Relaxed crystal structures

Pu2Mo3Si4 (P21/c), relaxed in r2SCAN:
{"group": "P2_1/c", "cell": {"a": 6.892, "b": 6.907, "c": 6.772, "beta": 109.28}, "sites": [["Pu", "4e", 0.3127, 0.1649, 0.4386], ["Mo", "2a", 0, 0, 0], ["Mo", "4e", 0.247, 0.6665, 0.2498], ["Si", "4e", 0.002, 0.6308, 0.8707], ["Si", "4e", 0.4101, 0.5454, 0.6276]]}

Pa2Mo3Si4 (P21/c), relaxed in r2SCAN:
{"group": "P2_1/c", "cell": {"a": 6.92, "b": 6.933, "c": 6.77, "beta": 109.91}, "sites": [["Pa", "4e", 0.3086, 0.1667, 0.4408], ["Mo", "2a", 0, 0, 0], ["Mo", "4e", 0.2599, 0.6629, 0.2448], ["Si", "4e", 0.0077, 0.6331, 0.8676], ["Si", "4e", 0.4087, 0.546, 0.6279]]}

Th2Mo3Si4 (P21/c), relaxed in r2SCAN:
{"group": "P2_1/c", "cell": {"a": 7.022, "b": 7.059, "c": 6.95, "beta": 109.79}, "sites": [["Th", "4e", 0.3081, 0.1684, 0.4403], ["Mo", "2a", 0, 0, 0], ["Mo", "4e", 0.2527, 0.6575, 0.2446], ["Si", "4e", 0.0142, 0.6372, 0.871], ["Si", "4e", 0.4003, 0.552, 0.6223]]}

Cm2Mo3Si4 (P21/c), relaxed in r2SCAN:
{"group": "P2_1/c", "cell": {"a": 6.902, "b": 6.938, "c": 6.787, "beta": 109.18}, "sites": [["Cm", "4e", 0.311, 0.1682, 0.4386], ["Mo", "2a", 0, 0, 0], ["Mo", "4e", 0.2474, 0.6654, 0.2497], ["Si", "4e", 0.0043, 0.6308, 0.8711], ["Si", "4e", 0.4083, 0.5457, 0.6278]]}

Am2Mo3Si4 (P21/c), relaxed in r2SCAN:
{"group": "P2_1/c", "cell": {"a": 6.91, "b": 6.92, "c": 6.802, "beta": 109.47}, "sites": [["Am", "4e", 0.3153, 0.1645, 0.4403], ["Mo", "2a", 0, 0, 0], ["Mo", "4e", 0.2407, 0.6699, 0.2501], ["Si", "4e", -0.0007, 0.6294, 0.8699], ["Si", "4e", 0.4097, 0.5449, 0.6264]]}

Cm2Mo3Si4 (P21/c), relaxed in PBE:
{"group": "P2_1/c", "cell": {"a": 6.908, "b": 6.947, "c": 6.799, "beta": 109.23}, "sites": [["Cm", "4e", 0.3115, 0.1681, 0.4396], ["Mo", "2a", 0, 0, 0], ["Mo", "4e", 0.2478, 0.6653, 0.25], ["Si", "4e", 0.0033, 0.6313, 0.8702], ["Si", "4e", 0.4088, 0.5451, 0.6293]]}
